Relaxed structures from a DFT study of one He atom in amorphous SiO2

They can include metastable forms, forms that only their symmetry keeps from distorting, and reference structures, such as a clean host or a free molecule. Many lattices were held, and may come from another functional. Learned potentials proposed many of the starting structures, and made any amorphous part.

A cell of the film with one added He (1 He, 72 O and 36 Si atoms), relaxed in r2SCAN+rVV10:
109
Lattice="11.7281 0.0129 -0.0083 0.0129 11.4017 0.174 -0.0083 0.174 11.5722" pbc="T T T"
Si 3.39 1.828 0.226
Si 11.463 8.778 0.212
Si 2.354 10.305 0.247
O 2.458 0.518 0.266
O 3.633 5.279 0.399
Si 5.238 5.382 0.512
O 0.788 9.952 0.503
O 8.774 6.439 0.838
O 7.838 11.151 0.937
O 11.361 3.284 1.022
O 3.218 9.465 1.345
O 10.857 8.021 1.522
O 5.853 9.433 1.536
O 3.83 2.444 1.667
Si 9.36 7.49 1.923
Si 7.336 9.971 1.925
O 8.364 8.746 2.033
O 5.47 5.637 2.097
Si 4.473 9.837 2.296
Si 0.066 3.674 2.528
O 4.377 11.42 2.483
Si 4.498 1.512 2.816
O 1.599 3.258 2.773
O 11.648 5.276 2.886
O 6.08 1.77 3.052
O 8.7 1.377 3.323
O 9.479 6.686 3.326
O 7.175 10.67 3.38
O 10.81 2.862 3.478
He 11.123 10.609 3.525
Si 4.913 5.549 3.629
Si 7.237 0.8 3.682
O 3.833 4.363 3.786
O 4.456 9.277 3.797
Si 2.698 3.229 3.967
Si 10.807 6.059 4.029
O 3.545 1.834 4.087
Si 9.414 2.565 4.171
O 8.322 3.772 4.178
O 4.143 6.827 4.241
O 6.251 5.403 4.518
O 11.502 7.317 4.799
Si 4.104 8.255 4.983
Si 7.304 4.455 5.25
O 10.493 4.991 5.224
O 7.032 0.797 5.277
O 1.818 3.359 5.313
O 2.632 8.638 5.551
O 9.732 2.115 5.685
O 6.432 3.3 5.973
O 9.6 8.837 5.971
Si 10.917 7.914 6.203
O 5.109 8.337 6.258
O 8.17 5.272 6.356
Si 6.667 1.792 6.49
Si 9.764 5.283 6.662
Si 2.066 3.692 6.859
O 2.259 5.304 6.929
O 0.399 8.68 6.944
O 9.351 11.15 6.898
Si 9.37 1.305 7.035
Si 2.007 8.817 7.033
O 5.323 1.237 7.14
O 10.329 6.715 7.129
O 7.192 9.572 7.133
Si 8.808 9.665 7.12
O 3.391 2.984 7.395
O 7.903 1.782 7.539
Si 5.806 8.866 7.624
O 2.378 10.226 7.736
O 0.844 3.231 7.795
O 10.111 4.204 7.797
O 2.695 7.669 7.982
O 10.498 1.64 8.134
Si 4.372 2.008 8.187
Si 2.231 6.16 8.291
Si 11.112 3.106 8.436
O 4.866 9.905 8.463
O 9.301 9.143 8.579
O 6.138 7.639 8.652
O 0.705 6.231 8.824
O 3.553 0.8 8.889
Si 3.453 10.586 8.907
O 5.316 2.937 9.14
O 3.079 5.379 9.433
O 11.19 3.272 10.031
O 7.888 6.112 9.98
O 8.48 11.204 10.038
Si 6.819 7.34 10.096
Si 8.872 9.624 10.057
O 2.896 10.07 10.344
O 10.427 6.173 10.444
Si 0.261 6.41 10.36
O 7.615 8.704 10.556
O 7.318 2.037 10.705
Si 5.882 2.747 10.654
O 2.682 3.194 10.944
Si 2.621 4.816 10.9
O 0.563 7.907 10.871
O 10.142 9.496 11.027
Si 8.327 0.848 11.107
Si 9.023 5.74 11.072
O 4.855 1.627 11.233
O 1.139 5.365 11.234
O 5.762 6.835 11.224
Si 10.337 3.098 11.398
O 9.101 4.165 11.411
O 9.719 1.599 11.492
O 5.87 4.165 11.472

A cell of the film with one added He (1 He, 72 O and 36 Si atoms), relaxed in r2SCAN+rVV10:
109
Lattice="11.7281 0.0129 -0.0083 0.0129 11.4017 0.174 -0.0083 0.174 11.5722" pbc="T T T"
Si 3.397 1.829 0.226
Si 11.466 8.781 0.225
Si 2.354 10.309 0.248
O 2.461 0.522 0.265
O 3.643 5.276 0.399
Si 5.247 5.38 0.514
O 0.789 9.959 0.508
O 8.783 6.442 0.842
O 7.838 11.151 0.936
O 11.368 3.277 1.024
O 3.218 9.473 1.347
O 10.855 8.034 1.539
O 5.85 9.439 1.535
O 3.832 2.449 1.667
Si 9.358 7.494 1.932
Si 7.333 9.974 1.925
O 8.357 8.746 2.035
O 5.477 5.635 2.1
He 1.985 7.043 2.217
Si 4.473 9.844 2.298
Si 0.066 3.672 2.53
O 4.377 11.426 2.486
Si 4.5 1.519 2.817
O 1.602 3.268 2.778
O 11.632 5.273 2.882
O 6.082 1.775 3.052
O 8.703 1.375 3.326
O 9.473 6.691 3.335
O 7.171 10.673 3.38
O 10.814 2.856 3.48
Si 4.92 5.551 3.631
Si 7.237 0.803 3.682
O 3.834 4.37 3.79
O 4.459 9.284 3.799
Si 2.7 3.237 3.972
Si 10.802 6.058 4.032
O 3.549 1.842 4.089
Si 9.418 2.561 4.174
O 8.325 3.768 4.184
O 4.157 6.833 4.243
O 6.258 5.402 4.519
O 11.506 7.312 4.8
Si 4.112 8.259 4.985
O 10.494 4.989 5.226
O 7.032 0.799 5.277
O 1.82 3.362 5.318
Si 7.309 4.454 5.254
O 2.637 8.639 5.551
O 9.738 2.111 5.688
O 6.435 3.302 5.979
O 9.606 8.833 5.975
Si 10.925 7.91 6.205
O 5.115 8.341 6.262
O 8.174 5.272 6.361
Si 6.67 1.793 6.492
Si 9.768 5.281 6.666
Si 2.067 3.694 6.865
O 2.257 5.305 6.935
O 0.406 8.677 6.946
O 9.355 11.147 6.899
Si 9.374 1.302 7.038
Si 2.014 8.817 7.034
O 5.325 1.238 7.142
O 10.337 6.711 7.132
O 7.199 9.569 7.138
Si 8.815 9.661 7.123
O 3.393 2.986 7.401
O 7.906 1.779 7.541
Si 5.812 8.866 7.628
O 2.385 10.226 7.737
O 0.846 3.229 7.8
O 10.114 4.2 7.799
O 2.706 7.67 7.981
O 10.501 1.636 8.137
Si 4.375 2.009 8.19
Si 2.237 6.164 8.295
Si 11.114 3.103 8.439
O 4.872 9.904 8.469
O 9.31 9.141 8.582
O 6.143 7.636 8.655
O 0.714 6.244 8.835
O 3.558 0.799 8.893
Si 3.457 10.586 8.91
O 5.319 2.936 9.143
O 3.087 5.381 9.435
O 11.191 3.27 10.034
O 7.897 6.112 9.984
O 8.489 11.202 10.04
Si 6.826 7.339 10.098
Si 8.879 9.622 10.059
O 2.895 10.071 10.346
Si 0.269 6.41 10.372
O 10.436 6.169 10.451
O 7.621 8.704 10.556
O 7.325 2.036 10.701
Si 5.889 2.746 10.656
O 2.694 3.194 10.938
Si 2.63 4.815 10.9
O 0.57 7.902 10.897
O 10.148 9.491 11.031
Si 8.332 0.846 11.108
Si 9.03 5.74 11.079
O 4.863 1.626 11.238
O 1.148 5.359 11.238
O 5.771 6.833 11.228
Si 10.34 3.096 11.402
O 9.106 4.165 11.42
O 9.722 1.597 11.497
O 5.88 4.163 11.474

A cell of the film with one added He (1 He, 72 O and 36 Si atoms), relaxed in r2SCAN+rVV10:
109
Lattice="11.7281 0.0129 -0.0083 0.0129 11.4017 0.174 -0.0083 0.174 11.5722" pbc="T T T"
O 2.469 0.53 0.243
Si 3.402 1.84 0.204
Si 11.474 8.791 0.19
Si 2.365 10.317 0.226
O 3.646 5.29 0.376
Si 5.25 5.393 0.49
O 0.799 9.966 0.478
O 8.79 6.454 0.815
O 7.84 11.164 0.912
O 11.375 3.293 0.997
O 3.225 9.478 1.327
O 10.869 8.04 1.504
O 5.86 9.444 1.517
O 3.84 2.458 1.645
Si 9.371 7.506 1.902
Si 7.343 9.984 1.902
O 8.373 8.761 2.009
O 5.481 5.646 2.076
Si 4.481 9.85 2.276
Si 0.075 3.687 2.504
O 4.387 11.434 2.46
Si 4.507 1.526 2.794
O 1.608 3.271 2.752
O 11.655 5.289 2.861
O 6.088 1.785 3.03
He 11.262 11.12 3.074
O 8.708 1.391 3.299
O 9.489 6.703 3.305
O 7.183 10.684 3.357
O 10.816 2.878 3.452
Si 4.922 5.562 3.607
Si 7.245 0.814 3.659
O 3.842 4.376 3.765
O 4.465 9.294 3.779
Si 2.706 3.243 3.946
Si 10.816 6.071 4.007
O 3.553 1.847 4.065
Si 9.422 2.578 4.147
O 8.328 3.784 4.159
O 4.152 6.842 4.215
O 6.259 5.417 4.498
O 11.516 7.325 4.78
Si 4.114 8.268 4.962
Si 7.311 4.467 5.23
O 10.499 5.003 5.201
O 7.041 0.811 5.254
O 1.825 3.372 5.291
O 2.642 8.651 5.531
O 9.744 2.124 5.659
O 9.614 8.847 5.949
O 6.438 3.313 5.953
Si 10.931 7.923 6.183
O 5.119 8.345 6.237
O 8.178 5.285 6.336
Si 6.677 1.805 6.468
Si 9.772 5.294 6.64
Si 2.076 3.704 6.837
O 2.274 5.314 6.907
O 0.412 8.687 6.927
O 9.357 11.161 6.874
Si 9.382 1.316 7.01
Si 2.02 8.827 7.014
O 5.336 1.248 7.121
O 10.339 6.724 7.108
O 7.204 9.578 7.108
Si 8.82 9.674 7.096
O 3.399 2.99 7.372
O 7.915 1.796 7.515
Si 5.818 8.875 7.601
O 2.389 10.236 7.718
O 0.853 3.246 7.774
O 10.118 4.212 7.772
O 2.712 7.68 7.96
O 10.51 1.649 8.108
Si 4.382 2.018 8.165
Si 2.246 6.171 8.269
Si 11.121 3.116 8.412
O 4.879 9.915 8.44
O 6.149 7.648 8.631
O 9.313 9.155 8.556
O 0.72 6.245 8.803
O 3.566 0.809 8.869
Si 3.466 10.596 8.887
O 5.324 2.95 9.118
O 3.094 5.389 9.411
O 11.197 3.281 10.008
O 7.901 6.124 9.959
Si 8.883 9.636 10.034
O 8.493 11.216 10.016
Si 6.831 7.351 10.075
Si 0.274 6.42 10.338
O 2.91 10.08 10.324
O 10.441 6.181 10.42
O 7.626 8.716 10.533
Si 5.893 2.759 10.631
O 7.33 2.05 10.677
O 2.696 3.205 10.919
Si 2.634 4.827 10.877
O 0.574 7.916 10.853
O 10.153 9.506 11.004
Si 8.336 0.859 11.084
Si 9.036 5.752 11.051
O 4.868 1.638 11.212
O 1.152 5.374 11.21
O 5.776 6.846 11.204
Si 10.347 3.108 11.376
O 5.883 4.176 11.45
O 9.113 4.177 11.394
O 9.727 1.61 11.473

A cell of the film with one added He (1 He, 72 O and 36 Si atoms), relaxed in r2SCAN+rVV10:
109
Lattice="11.7281 0.0129 -0.0083 0.0129 11.4017 0.174 -0.0083 0.174 11.5722" pbc="T T T"
Si 3.393 1.834 0.246
Si 11.464 8.786 0.244
O 2.461 0.524 0.289
Si 2.356 10.31 0.277
O 3.639 5.282 0.419
Si 5.244 5.386 0.531
O 0.79 9.96 0.536
O 8.774 6.44 0.867
O 7.845 11.15 0.957
O 11.363 3.287 1.051
O 3.215 9.473 1.38
O 10.85 8.034 1.553
O 5.849 9.445 1.559
O 3.829 2.458 1.685
Si 7.334 9.977 1.947
Si 9.355 7.494 1.952
O 5.475 5.642 2.116
O 8.352 8.745 2.06
Si 4.473 9.851 2.324
O 4.378 11.435 2.503
Si 0.068 3.681 2.556
Si 4.504 1.528 2.832
O 1.602 3.269 2.802
O 11.646 5.284 2.912
O 6.087 1.784 3.058
O 8.704 1.388 3.348
O 9.477 6.692 3.356
O 7.176 10.681 3.399
O 10.814 2.871 3.509
Si 4.916 5.565 3.648
Si 7.237 0.812 3.697
O 3.833 4.381 3.811
O 4.462 9.301 3.829
Si 2.704 3.242 3.993
O 3.558 1.851 4.109
Si 10.807 6.067 4.057
Si 9.413 2.579 4.195
O 8.321 3.788 4.195
O 4.149 6.848 4.252
O 6.254 5.423 4.538
O 11.504 7.325 4.824
Si 4.108 8.269 5.006
O 7.02 0.81 5.29
O 1.825 3.36 5.34
Si 7.303 4.469 5.268
O 10.494 5.001 5.254
O 2.635 8.648 5.574
O 9.718 2.136 5.713
O 6.423 3.315 5.983
O 9.607 8.855 5.991
Si 10.92 7.927 6.226
O 5.111 8.342 6.284
O 8.168 5.28 6.379
Si 6.649 1.806 6.5
Si 9.761 5.297 6.689
Si 2.056 3.696 6.888
O 9.34 11.166 6.918
O 2.241 5.307 6.956
O 0.403 8.689 6.969
O 5.302 1.252 7.145
Si 9.349 1.321 7.059
Si 2.012 8.823 7.058
Si 8.811 9.677 7.14
O 10.324 6.731 7.151
O 7.195 9.576 7.154
O 3.378 2.996 7.442
O 7.878 1.791 7.558
Si 5.811 8.869 7.648
O 0.827 3.225 7.81
O 10.107 4.226 7.832
O 2.386 10.228 7.766
O 2.7 7.672 8.002
O 10.465 1.66 8.166
Si 4.367 2.013 8.213
Si 2.227 6.167 8.316
Si 11.1 3.117 8.463
O 4.874 9.906 8.492
O 9.309 9.156 8.598
O 6.146 7.64 8.673
O 3.56 0.8 8.92
O 0.705 6.247 8.857
Si 3.46 10.586 8.938
O 5.324 2.934 9.161
He 0.601 0.247 9.488
O 3.079 5.385 9.455
O 7.895 6.115 10.005
O 11.194 3.278 10.058
Si 6.826 7.343 10.117
Si 8.879 9.631 10.077
O 8.485 11.21 10.059
Si 0.265 6.416 10.395
O 2.905 10.07 10.376
O 10.432 6.18 10.479
O 7.624 8.708 10.575
O 7.324 2.04 10.732
Si 5.888 2.749 10.676
Si 2.625 4.82 10.921
O 0.568 7.91 10.913
O 2.687 3.198 10.959
O 10.149 9.503 11.048
Si 8.334 0.851 11.13
Si 9.026 5.743 11.101
O 5.768 6.839 11.245
O 4.859 1.632 11.258
O 1.144 5.366 11.261
Si 10.341 3.102 11.425
O 9.105 4.167 11.438
O 9.725 1.602 11.518
O 5.876 4.169 11.491

A cell of the film with one added He (1 He, 72 O and 36 Si atoms), relaxed in r2SCAN+rVV10:
109
Lattice="11.5768 0.2785 -0.1733 0.2785 11.6497 -0.3982 -0.1733 -0.3982 12.0152" pbc="T T T"
O 3.806 11.725 -0.448
O 2.84 7.275 -0.092
O 5.142 8.75 -0.087
Si 1.232 6.989 0.004
Si 5.299 3.137 0.098
O 0.293 8.322 0.111
Si 11.196 0.37 0.213
Si 0.319 3.058 0.577
Si 3.82 8.293 0.734
O 11.55 1.815 0.831
O 4.29 4.18 0.846
O 2.906 9.647 0.796
O 10.876 10.901 0.811
O 9.378 8.607 0.968
Si 10.864 9.301 1.015
O 1.822 3.349 1.075
O 10.865 4.339 1.108
O 5.776 2.054 1.226
O 1.043 6.278 1.427
He 7.887 11.292 1.352
Si 3.12 3.781 1.912
O 7.099 7.47 1.99
O 9.402 6.212 2.083
O 4.396 7.664 2.12
Si 8.702 7.659 2.127
Si 10.436 5.049 2.479
O 11.313 9.141 2.57
Si 5.128 1.797 2.715
O 3.68 2.53 2.771
O 2.752 4.994 2.92
Si 1.474 5.992 2.946
Si 5.817 7.867 2.92
O 4.862 0.253 3.135
O 5.969 9.448 3.189
O 9.739 3.933 3.373
O 0.128 5.3 3.532
O 9.026 8.344 3.576
O 6.149 2.53 3.728
O 1.826 7.331 3.766
Si 10.372 9.189 3.901
Si 5.465 10.797 3.887
O 5.869 7.003 4.293
O 9.923 10.683 4.294
O 9.42 1.668 4.521
Si 9.456 3.27 4.785
O 6.659 11.43 4.753
O 4.283 10.387 4.911
O 11.276 8.497 5.044
Si 6.446 3.28 5.121
O 7.976 3.774 5.209
Si 1.285 7.889 5.195
O 5.484 4.564 5.295
Si 9.572 0.405 5.513
O 2.068 9.236 5.594
Si 5.628 6.144 5.652
O 10.546 3.684 5.931
Si 3.252 10.185 6.134
O 1.562 6.684 6.227
O 6.241 2.191 6.303
O 4.244 6.684 6.296
O 10.921 0.616 6.374
Si 6.725 0.655 6.448
O 8.33 0.459 6.576
O 6.838 6.268 6.736
O 2.443 0.013 6.903
Si 2.871 6.347 7.099
Si 10.275 3.919 7.532
O 2.849 4.795 7.462
O 9.055 4.946 7.536
O 3.829 9.528 7.513
O 5.931 0.115 7.745
Si 10.896 1.115 7.915
O 3.228 2.32 7.952
Si 7.851 5.901 7.955
O 9.948 2.429 8.12
Si 2.363 0.98 8.183
O 10.631 11.488 8.336
O 2.761 7.278 8.419
O 7.153 9.542 8.378
O 0.811 1.3 8.488
O 11.464 4.53 8.458
O 8.514 7.286 8.478
Si 3.278 3.782 8.635
Si 6.746 11.074 8.695
Si 3.598 8.598 8.832
O 4.729 4.184 9.197
O 7.139 5.085 9.159
O 5.047 8.08 9.315
Si 8.114 8.606 9.3
O 2.953 0.248 9.483
Si 9.551 11.171 9.488
O 7.82 0.168 9.588
O 9.384 9.551 9.691
O 2.213 3.872 9.842
O 5.629 11.172 9.851
Si 0.647 4.185 10.068
Si 5.924 4.71 10.143
O 2.828 9.293 10.077
O 7.285 8.139 10.622
Si 4.028 0.355 10.667
Si 5.745 7.655 10.709
O 0.552 5.627 10.829
O 5.565 6.067 10.939
O 4.345 1.898 10.968
O 0.051 2.989 11.002
O 9.835 0.251 11.19
O 6.243 3.591 11.294
O 1.056 10.734 11.322
Si 2.541 10.133 11.447

A cell of the film with one added He (1 He, 72 O and 36 Si atoms), relaxed in r2SCAN+rVV10:
109
Lattice="11.5768 0.2785 -0.1733 0.2785 11.6497 -0.3982 -0.1733 -0.3982 12.0152" pbc="T T T"
O 2.838 7.27 -0.082
O 5.14 8.745 -0.088
Si 1.23 6.983 0.007
Si 5.303 3.132 0.096
O 0.292 8.316 0.117
Si 11.193 0.365 0.209
Si 0.316 3.052 0.576
Si 3.82 8.291 0.736
O 11.548 1.808 0.828
O 4.289 4.172 0.842
O 2.906 9.645 0.795
O 10.868 10.898 0.805
O 9.373 8.605 0.97
Si 10.86 9.298 1.016
O 1.819 3.341 1.077
O 10.859 4.327 1.109
O 5.786 2.053 1.225
O 1.036 6.263 1.425
Si 3.12 3.771 1.909
O 7.098 7.462 1.991
O 9.406 6.209 2.08
O 4.396 7.667 2.124
Si 8.701 7.654 2.127
Si 10.432 5.04 2.479
O 11.309 9.144 2.572
Si 5.133 1.792 2.712
O 3.682 2.518 2.763
O 2.752 4.984 2.918
Si 1.47 5.977 2.944
Si 5.819 7.862 2.923
O 4.876 0.245 3.127
O 5.979 9.442 3.196
O 9.726 3.93 3.374
O 0.127 5.282 3.533
O 9.026 8.337 3.577
O 6.146 2.526 3.731
O 1.818 7.32 3.761
Si 10.369 9.187 3.903
Si 5.472 10.794 3.886
O 5.868 6.995 4.293
O 9.916 10.678 4.301
O 9.413 1.665 4.525
Si 9.448 3.267 4.787
O 6.662 11.428 4.754
O 4.285 10.389 4.906
O 11.276 8.493 5.043
Si 6.441 3.276 5.125
He 1.813 2.852 5.197
O 7.97 3.773 5.215
Si 1.285 7.884 5.189
O 5.477 4.558 5.299
Si 9.568 0.402 5.517
O 2.071 9.232 5.577
Si 5.627 6.138 5.654
O 10.542 3.682 5.931
Si 3.25 10.182 6.126
O 1.564 6.684 6.226
O 6.238 2.186 6.307
O 4.244 6.682 6.297
O 10.921 0.615 6.372
Si 6.723 0.652 6.452
O 8.329 0.456 6.584
O 6.838 6.262 6.736
O 2.439 0.008 6.897
Si 2.87 6.344 7.099
Si 10.276 3.914 7.533
O 2.847 4.792 7.462
O 9.055 4.94 7.54
O 3.822 9.522 7.506
O 5.927 0.109 7.747
Si 10.897 1.11 7.915
O 3.226 2.316 7.945
Si 7.851 5.897 7.955
O 9.951 2.424 8.122
Si 2.364 0.974 8.179
O 10.63 11.481 8.332
O 2.761 7.273 8.421
O 7.154 9.536 8.374
O 0.812 1.291 8.49
O 11.467 4.525 8.456
O 8.517 7.282 8.475
Si 3.278 3.776 8.631
Si 6.746 11.067 8.694
Si 3.596 8.597 8.828
O 4.73 4.175 9.191
O 7.138 5.084 9.16
O 5.046 8.084 9.312
Si 8.114 8.6 9.297
O 2.962 0.244 9.475
Si 9.55 11.165 9.484
O 7.819 0.162 9.584
O 9.384 9.545 9.69
O 2.215 3.864 9.841
O 5.631 11.16 9.853
Si 0.649 4.181 10.067
Si 5.922 4.706 10.14
O 2.825 9.291 10.074
O 7.284 8.129 10.618
Si 4.032 0.348 10.664
Si 5.741 7.652 10.705
O 0.556 5.624 10.825
O 5.555 6.065 10.931
O 4.354 1.889 10.966
O 0.051 2.987 11.002
O 9.834 0.248 11.183
O 6.243 3.592 11.293
O 1.054 10.727 11.32
Si 2.539 10.13 11.444
O 3.629 11.325 11.563

A cell of the film with one added He (1 He, 72 O and 36 Si atoms), relaxed in r2SCAN+rVV10:
109
Lattice="11.5768 0.2785 -0.1733 0.2785 11.6497 -0.3982 -0.1733 -0.3982 12.0152" pbc="T T T"
O 3.801 11.724 -0.447
O 2.838 7.273 -0.09
O 5.14 8.746 -0.086
Si 1.23 6.988 0.004
Si 5.302 3.133 0.098
O 0.29 8.32 0.111
Si 11.194 0.37 0.212
Si 0.321 3.056 0.576
Si 3.818 8.291 0.735
O 11.554 1.812 0.831
O 4.294 4.178 0.846
O 2.903 9.645 0.796
O 10.868 10.901 0.806
O 9.375 8.604 0.968
Si 10.86 9.3 1.013
O 1.824 3.349 1.073
O 10.866 4.336 1.107
O 5.779 2.05 1.227
O 1.04 6.277 1.426
Si 3.121 3.779 1.91
O 7.097 7.467 1.989
O 9.401 6.208 2.082
O 4.394 7.664 2.123
Si 8.7 7.655 2.126
Si 10.436 5.046 2.478
O 11.311 9.142 2.569
Si 5.128 1.794 2.716
O 3.68 2.527 2.769
O 2.752 4.992 2.917
Si 1.473 5.989 2.945
Si 5.817 7.865 2.921
O 4.864 0.25 3.133
O 5.971 9.446 3.192
O 9.743 3.927 3.372
O 0.128 5.297 3.532
O 9.026 8.339 3.575
O 6.146 2.527 3.732
O 1.825 7.329 3.764
Si 10.371 9.186 3.901
Si 5.465 10.796 3.889
O 5.871 6.999 4.293
O 9.922 10.679 4.297
O 9.416 1.665 4.525
Si 9.456 3.267 4.785
O 6.656 11.43 4.755
O 4.281 10.387 4.91
O 11.277 8.494 5.043
Si 6.447 3.279 5.123
O 7.977 3.776 5.207
Si 1.286 7.886 5.194
O 5.485 4.562 5.299
Si 9.569 0.4 5.517
O 2.067 9.234 5.593
Si 5.631 6.143 5.653
O 10.547 3.683 5.931
Si 3.25 10.184 6.134
O 1.567 6.681 6.225
O 6.247 2.19 6.307
O 4.247 6.685 6.295
O 10.92 0.613 6.376
Si 6.724 0.653 6.452
O 8.329 0.452 6.581
O 6.84 6.269 6.738
O 2.439 0.01 6.904
Si 2.875 6.344 7.098
Si 10.277 3.919 7.531
O 2.854 4.792 7.46
O 9.059 4.951 7.536
O 3.828 9.526 7.514
O 5.927 0.114 7.747
Si 10.893 1.115 7.916
O 3.227 2.317 7.95
Si 7.853 5.902 7.956
O 9.947 2.43 8.119
Si 2.36 0.978 8.184
He 11.462 8.124 8.263
O 10.625 11.489 8.338
O 2.766 7.274 8.419
O 7.151 9.542 8.38
O 0.808 1.3 8.488
O 11.467 4.528 8.457
O 8.514 7.287 8.482
Si 3.281 3.779 8.633
Si 6.743 11.073 8.698
Si 3.599 8.596 8.832
O 4.732 4.178 9.196
O 7.142 5.083 9.159
O 5.048 8.079 9.316
Si 8.112 8.607 9.304
O 2.949 0.249 9.485
Si 9.546 11.174 9.491
O 7.814 0.17 9.591
O 9.378 9.556 9.7
O 2.216 3.872 9.841
O 5.623 11.166 9.851
Si 0.649 4.183 10.067
Si 5.927 4.706 10.143
O 2.826 9.291 10.076
O 7.284 8.136 10.625
Si 4.025 0.352 10.668
Si 5.744 7.652 10.71
O 0.552 5.625 10.828
O 5.566 6.064 10.937
O 4.348 1.894 10.969
O 0.054 2.987 11.001
O 9.833 0.258 11.189
O 6.246 3.588 11.294
O 1.052 10.729 11.32
Si 2.538 10.131 11.446

A cell of the film with one added He (1 He, 72 O and 36 Si atoms), relaxed in r2SCAN+rVV10:
109
Lattice="11.5768 0.2785 -0.1733 0.2785 11.6497 -0.3982 -0.1733 -0.3982 12.0152" pbc="T T T"
O 3.806 11.724 -0.448
O 2.841 7.273 -0.087
O 5.143 8.747 -0.087
Si 1.232 6.987 0.007
Si 5.304 3.135 0.098
O 0.293 8.32 0.115
Si 11.197 0.368 0.213
Si 0.322 3.055 0.579
Si 3.822 8.292 0.735
O 11.553 1.811 0.831
O 4.294 4.177 0.846
O 2.907 9.645 0.797
O 10.875 10.9 0.812
O 9.377 8.607 0.971
Si 10.864 9.3 1.017
O 1.825 3.344 1.079
O 10.866 4.334 1.11
O 5.786 2.055 1.228
O 1.042 6.273 1.428
Si 3.124 3.778 1.913
O 7.1 7.467 1.992
O 9.406 6.211 2.083
O 4.398 7.664 2.123
Si 8.703 7.657 2.128
Si 10.436 5.045 2.48
O 11.313 9.14 2.573
Si 5.135 1.797 2.716
O 3.688 2.529 2.771
O 2.754 4.991 2.92
Si 1.474 5.986 2.947
Si 5.82 7.866 2.922
O 4.871 0.251 3.133
O 5.974 9.447 3.192
O 9.736 3.93 3.373
O 0.129 5.292 3.534
O 9.028 8.34 3.578
O 6.155 2.528 3.731
O 1.824 7.327 3.766
Si 10.372 9.188 3.904
Si 5.469 10.797 3.888
He 1.028 1.504 4.161
O 5.871 7.002 4.295
O 9.922 10.68 4.298
O 9.42 1.666 4.524
Si 9.456 3.268 4.787
O 6.659 11.428 4.757
O 4.283 10.389 4.908
O 11.277 8.496 5.046
Si 6.448 3.278 5.125
O 7.978 3.773 5.216
Si 1.286 7.886 5.194
O 5.486 4.562 5.296
Si 9.571 0.403 5.517
O 2.071 9.234 5.59
Si 5.63 6.142 5.654
O 10.549 3.683 5.932
Si 3.253 10.184 6.133
O 1.565 6.683 6.228
O 6.241 2.189 6.307
O 4.246 6.682 6.297
O 10.922 0.613 6.376
Si 6.725 0.654 6.452
O 8.33 0.457 6.581
O 6.84 6.266 6.737
O 2.444 0.011 6.903
Si 2.873 6.345 7.1
Si 10.279 3.917 7.533
O 2.85 4.794 7.463
O 9.059 4.945 7.538
O 3.829 9.526 7.512
O 5.931 0.114 7.749
Si 10.898 1.113 7.917
O 3.23 2.318 7.95
Si 7.854 5.899 7.955
O 9.952 2.427 8.121
Si 2.366 0.978 8.183
O 10.633 11.487 8.338
O 2.764 7.277 8.42
O 7.155 9.539 8.378
O 0.813 1.297 8.489
O 11.468 4.528 8.459
O 8.517 7.284 8.478
Si 3.281 3.78 8.634
Si 6.748 11.071 8.697
Si 3.6 8.598 8.831
O 4.732 4.181 9.195
O 7.141 5.084 9.16
O 5.049 8.081 9.315
Si 8.116 8.604 9.3
O 2.958 0.247 9.482
Si 9.552 11.168 9.489
O 7.821 0.166 9.589
O 9.386 9.549 9.691
O 2.217 3.87 9.843
O 5.631 11.166 9.853
Si 0.65 4.183 10.069
Si 5.926 4.708 10.143
O 2.829 9.292 10.076
O 7.288 8.134 10.622
Si 4.032 0.351 10.668
Si 5.746 7.653 10.709
O 0.555 5.625 10.829
O 5.565 6.066 10.937
O 4.352 1.893 10.969
O 0.056 2.988 11.004
O 9.835 0.249 11.191
O 6.246 3.591 11.294
O 1.057 10.73 11.323
Si 2.542 10.131 11.447
